Relaxed surfaces of V4Ni12Cu3Zn (P21/m)

Miller indices refer to the conventional cell with roughly a = 4.4 Å, b = 5.0 Å, c = 20.5 Å, beta = 87.2°. A slab's termination, or an adsorbate's site, needn't be the most stable one. Unless it was free, the lattice is the bulk crystal's, which may come from another functional.

A (001) slab (6 Cu, 24 Ni, 8 V and 2 Zn atoms), relaxed in r2SCAN:
40
Lattice="4.3568 0 0 0 4.9549 0 0 0 32.9205" pbc="T T F"
Cu 1.165 0.011 7.327
Cu 3.346 1.239 7.279
Cu 1.165 2.466 7.327
Zn 3.355 3.716 7.292
Ni 2.583 0.001 9.38
V 0.4 1.239 9.444
Ni 2.583 2.477 9.38
Ni 0.422 3.716 9.396
Ni 3.99 0.001 11.406
Ni 1.826 1.239 11.395
Ni 3.99 2.477 11.406
V 1.801 3.716 11.369
V 3.234 1.239 13.443
Ni 1.056 2.478 13.42
Ni 3.23 3.716 13.429
Ni 1.056 4.954 13.42
Ni 0.286 1.239 15.447
V 0.28 3.716 15.436
Ni 2.46 0 15.451
Ni 2.46 2.478 15.451
Ni 3.871 0 17.469
V 1.695 1.239 17.484
Ni 3.871 2.477 17.469
Ni 1.689 3.716 17.474
Ni 0.919 0.001 19.5
Ni 3.101 1.239 19.492
Ni 0.919 2.477 19.5
V 3.098 3.716 19.478
Ni 2.342 2.478 21.514
Ni 0.149 3.716 21.526
Ni 2.342 4.954 21.514
V 0.174 1.239 21.551
Ni 1.553 1.239 23.524
Ni 3.749 2.478 23.54
V 1.575 3.716 23.476
Ni 3.749 4.954 23.54
Zn 2.976 1.239 25.629
Cu 0.809 2.488 25.594
Cu 2.985 3.716 25.641
Cu 0.809 4.944 25.594

A (001) slab (6 Cu, 24 Ni, 8 V and 2 Zn atoms), relaxed in RPBE:
40
Lattice="4.4465 0 0 0 5.0613 0 0 0 33.2933" pbc="T T F"
Cu 1.206 0.013 7.325
Cu 3.436 1.265 7.278
Cu 1.206 2.518 7.325
Zn 3.44 3.796 7.268
Ni 2.654 0.001 9.432
Ni 2.654 2.529 9.432
Ni 0.452 3.796 9.447
V 0.429 1.265 9.501
Ni 4.095 0.001 11.494
Ni 1.886 1.265 11.483
Ni 4.095 2.53 11.494
V 1.86 3.796 11.455
Ni 1.102 2.532 13.548
Ni 1.102 5.06 13.548
V 3.325 1.265 13.573
Ni 3.321 3.796 13.557
Ni 2.536 0 15.618
Ni 0.317 1.265 15.613
Ni 2.536 2.531 15.618
V 0.31 3.796 15.603
Ni 3.979 0 17.675
V 1.758 1.265 17.691
Ni 3.979 2.531 17.675
Ni 1.752 3.796 17.68
Ni 0.966 0.001 19.746
Ni 3.194 1.265 19.736
Ni 0.966 2.53 19.746
V 3.19 3.796 19.72
V 0.209 1.265 21.839
Ni 2.42 2.531 21.799
Ni 0.183 3.796 21.81
Ni 2.42 5.061 21.799
Ni 1.616 1.265 23.846
V 1.64 3.796 23.792
Ni 3.861 2.532 23.862
Ni 3.861 5.06 23.862
Zn 3.075 1.265 26.025
Cu 0.863 2.544 25.969
Cu 3.08 3.796 26.016
Cu 0.863 5.048 25.969

A (001) slab with H added as an adsorbate (12 Cu, 1 H, 48 Ni, 16 V and 4 Zn atoms), relaxed in RPBE with the first 40 atoms held:
81
Lattice="4.4465 5.0613 0 -4.4465 5.0613 0 0 0 33.2933" pbc="T T F"
Cu -1.011 1.265 6.028
Zn -1.006 3.796 6.018
Cu -1.011 6.327 6.028
Zn -1.006 8.857 6.018
Cu 1.206 2.518 6.075
Cu -3.241 5.074 6.075
Cu 1.206 5.074 6.075
Cu 1.206 7.579 6.075
Ni -1.792 2.529 8.182
Ni 0.452 3.796 8.197
Ni -1.792 5.063 8.182
Ni 2.654 5.063 8.182
Ni -1.792 7.591 8.182
Ni 0.452 8.857 8.197
V 0.429 1.265 8.251
V 0.429 6.327 8.251
Ni -0.351 2.53 10.244
V -2.587 3.796 10.205
V 1.86 3.796 10.205
Ni -0.351 5.062 10.244
Ni 4.095 5.062 10.244
Ni -2.561 6.327 10.233
Ni 1.886 6.327 10.233
Ni -0.351 7.591 10.244
Ni 1.102 2.532 12.298
Ni -1.125 3.796 12.307
Ni 3.321 3.796 12.307
Ni -3.344 5.06 12.298
Ni 1.102 5.06 12.298
V -1.121 6.327 12.323
V 3.325 6.327 12.323
Ni 1.102 7.593 12.298
Ni 0.317 1.265 14.363
Ni -1.91 2.531 14.368
V 0.31 3.796 14.353
Ni -1.91 5.061 14.368
Ni 2.536 5.061 14.368
Ni 0.317 6.327 14.363
Ni -1.91 7.592 14.368
V 0.31 8.857 14.353
Ni -0.467 2.531 16.425
Ni -2.695 3.796 16.43
Ni 1.751 3.796 16.43
Ni -0.467 5.062 16.425
Ni 3.979 5.061 16.425
V -2.688 6.327 16.444
V 1.758 6.327 16.443
Ni -0.467 7.591 16.425
Ni 0.97 2.53 18.496
V -1.254 3.796 18.473
V 3.193 3.796 18.473
Ni -3.477 5.062 18.496
Ni 0.968 5.061 18.496
Ni -1.253 6.327 18.487
Ni 3.195 6.327 18.486
Ni 0.968 7.592 18.496
Ni -2.027 2.534 20.545
Ni 2.42 5.058 20.545
V 0.204 1.265 20.591
Ni 0.185 3.796 20.561
Ni -2.029 5.06 20.55
V 0.216 6.327 20.592
Ni -2.029 7.594 20.55
Ni 0.185 8.858 20.561
Ni -0.577 2.535 22.602
V -2.808 3.805 22.571
V 1.639 3.787 22.571
Ni -0.58 5.062 22.6
Ni 3.869 5.057 22.602
Ni -2.832 6.327 22.589
Ni 1.627 6.327 22.601
Ni -0.58 7.591 22.6
Cu -1.373 3.817 24.747
Cu 3.074 3.775 24.747
Cu 0.869 5.041 24.721
Zn -1.347 6.327 24.729
Cu 0.869 7.613 24.721
Cu 0.853 2.52 24.772
Cu -3.593 5.072 24.772
Zn 3.067 6.327 24.772
H 0.221 1.265 25.816

A (001) slab with H added as an adsorbate (12 Cu, 1 H, 48 Ni, 16 V and 4 Zn atoms), relaxed in RPBE with the first 40 atoms held:
81
Lattice="4.4465 5.0613 0 -4.4465 5.0613 0 0 0 33.2933" pbc="T T F"
Cu -1.011 1.265 6.028
Zn -1.006 3.796 6.018
Cu -1.011 6.327 6.028
Zn -1.006 8.857 6.018
Cu 1.206 2.518 6.075
Cu -3.241 5.074 6.075
Cu 1.206 5.074 6.075
Cu 1.206 7.579 6.075
Ni -1.792 2.529 8.182
Ni 0.452 3.796 8.197
Ni -1.792 5.063 8.182
Ni 2.654 5.063 8.182
Ni -1.792 7.591 8.182
Ni 0.452 8.857 8.197
V 0.429 1.265 8.251
V 0.429 6.327 8.251
Ni -0.351 2.53 10.244
V -2.587 3.796 10.205
V 1.86 3.796 10.205
Ni -0.351 5.062 10.244
Ni 4.095 5.062 10.244
Ni -2.561 6.327 10.233
Ni 1.886 6.327 10.233
Ni -0.351 7.591 10.244
Ni 1.102 2.532 12.298
Ni -1.125 3.796 12.307
Ni 3.321 3.796 12.307
Ni -3.344 5.06 12.298
Ni 1.102 5.06 12.298
V -1.121 6.327 12.323
V 3.325 6.327 12.323
Ni 1.102 7.593 12.298
Ni 0.317 1.265 14.363
Ni -1.91 2.531 14.368
V 0.31 3.796 14.353
Ni -1.91 5.061 14.368
Ni 2.536 5.061 14.368
Ni 0.317 6.327 14.363
Ni -1.91 7.592 14.368
V 0.31 8.857 14.353
Ni -0.468 2.531 16.425
Ni -2.697 3.796 16.432
Ni 1.751 3.796 16.43
Ni -0.468 5.061 16.425
Ni 3.978 5.062 16.426
V -2.689 6.326 16.441
V 1.757 6.327 16.441
Ni -0.468 7.591 16.426
Ni 0.967 2.529 18.494
V -1.26 3.796 18.469
V 3.192 3.796 18.468
Ni -3.481 5.062 18.498
Ni 0.967 5.063 18.494
Ni -1.251 6.324 18.488
Ni 3.195 6.329 18.488
Ni 0.966 7.591 18.498
Ni 0.174 3.796 20.546
Ni 2.416 5.065 20.548
Ni -2.031 7.589 20.548
V 0.205 1.267 20.591
Ni -2.043 2.53 20.561
Ni -2.043 5.063 20.561
V 0.205 6.325 20.591
Ni 0.174 8.857 20.561
V 1.644 3.796 22.501
Ni -0.59 2.536 22.6
V -2.794 3.796 22.554
Ni -0.59 5.056 22.6
Ni 3.868 5.064 22.609
Ni -2.84 6.35 22.63
Ni 1.607 6.304 22.63
Ni -0.578 7.589 22.609
Cu 0.857 2.542 24.747
Cu 3.111 3.796 24.732
Cu -3.568 5.047 24.728
Cu 0.857 5.05 24.747
Cu 0.879 7.607 24.728
Cu -1.35 3.796 24.834
Zn -1.367 6.333 24.76
Zn 3.079 6.32 24.76
H 0.194 3.796 25.755

A (001) slab with H added as an adsorbate (12 Cu, 1 H, 48 Ni, 16 V and 4 Zn atoms), relaxed in RPBE with the first 40 atoms held:
81
Lattice="4.4465 5.0613 0 -4.4465 5.0613 0 0 0 33.2933" pbc="T T F"
Cu -1.011 1.265 6.028
Zn -1.006 3.796 6.018
Cu -1.011 6.327 6.028
Zn -1.006 8.857 6.018
Cu 1.206 2.518 6.075
Cu -3.241 5.074 6.075
Cu 1.206 5.074 6.075
Cu 1.206 7.579 6.075
Ni -1.792 2.529 8.182
Ni 0.452 3.796 8.197
Ni -1.792 5.063 8.182
Ni 2.654 5.063 8.182
Ni -1.792 7.591 8.182
Ni 0.452 8.857 8.197
V 0.429 1.265 8.251
V 0.429 6.327 8.251
Ni -0.351 2.53 10.244
V -2.587 3.796 10.205
V 1.86 3.796 10.205
Ni -0.351 5.062 10.244
Ni 4.095 5.062 10.244
Ni -2.561 6.327 10.233
Ni 1.886 6.327 10.233
Ni -0.351 7.591 10.244
Ni 1.102 2.532 12.298
Ni -1.125 3.796 12.307
Ni 3.321 3.796 12.307
Ni -3.344 5.06 12.298
Ni 1.102 5.06 12.298
V -1.121 6.327 12.323
V 3.325 6.327 12.323
Ni 1.102 7.593 12.298
Ni 0.317 1.265 14.363
Ni -1.91 2.531 14.368
V 0.31 3.796 14.353
Ni -1.91 5.061 14.368
Ni 2.536 5.061 14.368
Ni 0.317 6.327 14.363
Ni -1.91 7.592 14.368
V 0.31 8.857 14.353
Ni -0.466 2.53 16.426
Ni -2.694 3.796 16.429
Ni 1.751 3.796 16.431
Ni -0.466 5.062 16.426
Ni 3.98 5.061 16.425
V -2.688 6.327 16.442
V 1.759 6.326 16.442
Ni -0.467 7.592 16.425
Ni 0.967 2.53 18.5
V -1.253 3.796 18.465
V 3.189 3.796 18.466
Ni -3.476 5.063 18.494
Ni 0.967 5.062 18.5
Ni -1.249 6.33 18.489
Ni 3.198 6.323 18.489
Ni 0.97 7.59 18.494
Ni -2.027 2.527 20.546
Ni -2.027 5.065 20.546
V 0.209 1.266 20.596
Ni 0.182 3.796 20.566
Ni 2.417 5.062 20.559
V 0.209 6.326 20.596
Ni -2.03 7.592 20.559
Ni 0.175 8.857 20.551
V -2.803 3.796 22.484
V 1.641 3.796 22.545
Ni -0.594 2.539 22.621
Ni -0.594 5.053 22.621
Ni 3.873 5.053 22.622
Ni -2.827 6.322 22.616
Ni 1.62 6.332 22.616
Ni -0.573 7.6 22.622
Cu 0.847 2.542 24.726
Cu -3.579 5.048 24.734
Cu 0.847 5.05 24.726
Cu 0.867 7.605 24.734
Cu -1.373 3.796 24.817
Cu 3.05 3.796 24.76
Zn -1.359 6.348 24.765
Zn 3.087 6.306 24.765
H -2.897 3.796 25.726

A (001) slab with S added as an adsorbate (12 Cu, 48 Ni, 1 S, 16 V and 4 Zn atoms), relaxed in RPBE with the first 40 atoms held:
81
Lattice="4.4465 5.0613 0 -4.4465 5.0613 0 0 0 33.2933" pbc="T T F"
Cu -1.011 1.265 6.028
Zn -1.006 3.796 6.018
Cu -1.011 6.327 6.028
Zn -1.006 8.857 6.018
Cu 1.206 2.518 6.075
Cu -3.241 5.074 6.075
Cu 1.206 5.074 6.075
Cu 1.206 7.579 6.075
Ni -1.792 2.529 8.182
Ni 0.452 3.796 8.197
Ni -1.792 5.063 8.182
Ni 2.654 5.063 8.182
Ni -1.792 7.591 8.182
Ni 0.452 8.857 8.197
V 0.429 1.265 8.251
V 0.429 6.327 8.251
Ni -0.351 2.53 10.244
V -2.587 3.796 10.205
V 1.86 3.796 10.205
Ni -0.351 5.062 10.244
Ni 4.095 5.062 10.244
Ni -2.561 6.327 10.233
Ni 1.886 6.327 10.233
Ni -0.351 7.591 10.244
Ni 1.102 2.532 12.298
Ni -1.125 3.796 12.307
Ni 3.321 3.796 12.307
Ni -3.344 5.06 12.298
Ni 1.102 5.06 12.298
V -1.121 6.327 12.323
V 3.325 6.327 12.323
Ni 1.102 7.593 12.298
Ni 0.317 1.265 14.363
Ni -1.91 2.531 14.368
V 0.31 3.796 14.353
Ni -1.91 5.061 14.368
Ni 2.536 5.061 14.368
Ni 0.317 6.327 14.363
Ni -1.91 7.592 14.368
V 0.31 8.857 14.353
Ni -0.469 2.529 16.43
Ni -2.694 3.796 16.434
Ni 1.751 3.796 16.435
Ni -0.469 5.063 16.43
Ni 3.978 5.061 16.429
V -2.69 6.327 16.444
V 1.757 6.327 16.444
Ni -0.468 7.592 16.429
Ni 0.964 2.531 18.506
V -1.255 3.796 18.475
V 3.188 3.796 18.471
Ni -3.479 5.064 18.5
Ni 0.964 5.061 18.506
Ni -1.253 6.332 18.496
Ni 3.194 6.322 18.496
Ni 0.968 7.59 18.5
V 0.205 1.265 20.598
Ni -2.025 2.528 20.56
Ni 0.183 3.796 20.579
Ni -2.025 5.064 20.56
Ni 2.41 5.059 20.566
V 0.205 6.327 20.598
Ni -2.036 7.594 20.566
Ni 0.169 8.857 20.565
V -2.8 3.796 22.502
Ni -0.591 2.548 22.644
V 1.657 3.796 22.563
Ni -0.591 5.044 22.644
Ni 3.874 5.056 22.621
Ni -2.836 6.318 22.612
Ni 1.61 6.335 22.612
Ni -0.573 7.598 22.621
Cu 0.865 2.557 24.725
Cu 0.865 5.035 24.725
Zn -1.379 6.339 24.713
Zn 3.067 6.315 24.713
Cu 3.067 3.796 24.766
Cu -3.614 5.09 24.753
Cu 0.832 7.564 24.753
Cu -1.349 3.796 24.863
S -2.975 3.796 26.467

A (001) slab with S added as an adsorbate (12 Cu, 48 Ni, 1 S, 16 V and 4 Zn atoms), relaxed in RPBE with the first 40 atoms held:
81
Lattice="4.4465 5.0613 0 -4.4465 5.0613 0 0 0 33.2933" pbc="T T F"
Cu -1.011 1.265 6.028
Zn -1.006 3.796 6.018
Cu -1.011 6.327 6.028
Zn -1.006 8.857 6.018
Cu 1.206 2.518 6.075
Cu -3.241 5.074 6.075
Cu 1.206 5.074 6.075
Cu 1.206 7.579 6.075
Ni -1.792 2.529 8.182
Ni 0.452 3.796 8.197
Ni -1.792 5.063 8.182
Ni 2.654 5.063 8.182
Ni -1.792 7.591 8.182
Ni 0.452 8.857 8.197
V 0.429 1.265 8.251
V 0.429 6.327 8.251
Ni -0.351 2.53 10.244
V -2.587 3.796 10.205
V 1.86 3.796 10.205
Ni -0.351 5.062 10.244
Ni 4.095 5.062 10.244
Ni -2.561 6.327 10.233
Ni 1.886 6.327 10.233
Ni -0.351 7.591 10.244
Ni 1.102 2.532 12.298
Ni -1.125 3.796 12.307
Ni 3.321 3.796 12.307
Ni -3.344 5.06 12.298
Ni 1.102 5.06 12.298
V -1.121 6.327 12.323
V 3.325 6.327 12.323
Ni 1.102 7.593 12.298
Ni 0.317 1.265 14.363
Ni -1.91 2.531 14.368
V 0.31 3.796 14.353
Ni -1.91 5.061 14.368
Ni 2.536 5.061 14.368
Ni 0.317 6.327 14.363
Ni -1.91 7.592 14.368
V 0.31 8.857 14.353
Ni -0.469 2.531 16.429
Ni -2.697 3.796 16.436
Ni 1.751 3.796 16.433
Ni -0.469 5.061 16.429
Ni 3.978 5.062 16.43
V -2.69 6.327 16.444
V 1.757 6.326 16.444
Ni -0.469 7.591 16.43
Ni 0.968 2.528 18.497
V -1.261 3.796 18.474
V 3.192 3.796 18.476
Ni -3.483 5.062 18.508
Ni 0.968 5.064 18.497
Ni -1.254 6.322 18.495
Ni 3.193 6.331 18.495
Ni 0.964 7.591 18.508
Ni 0.171 3.796 20.549
V 0.207 1.266 20.599
Ni -2.041 2.531 20.57
Ni -2.041 5.061 20.57
Ni 2.414 5.063 20.559
V 0.207 6.326 20.599
Ni -2.032 7.591 20.559
Ni 0.173 8.857 20.576
V 1.618 3.796 22.496
Ni -0.576 2.546 22.611
V -2.78 3.796 22.564
Ni -0.576 5.046 22.611
Ni 3.859 5.063 22.627
Ni -2.838 6.342 22.641
Ni 1.609 6.312 22.641
Ni -0.588 7.591 22.627
Cu -3.572 5.034 24.724
Zn -1.35 6.318 24.725
Zn 3.096 6.336 24.725
Cu 0.874 7.619 24.724
Cu 0.906 2.493 24.758
Cu 3.111 3.796 24.754
Cu 0.906 5.099 24.758
Cu -1.375 3.796 24.869
S 0.287 3.796 26.472
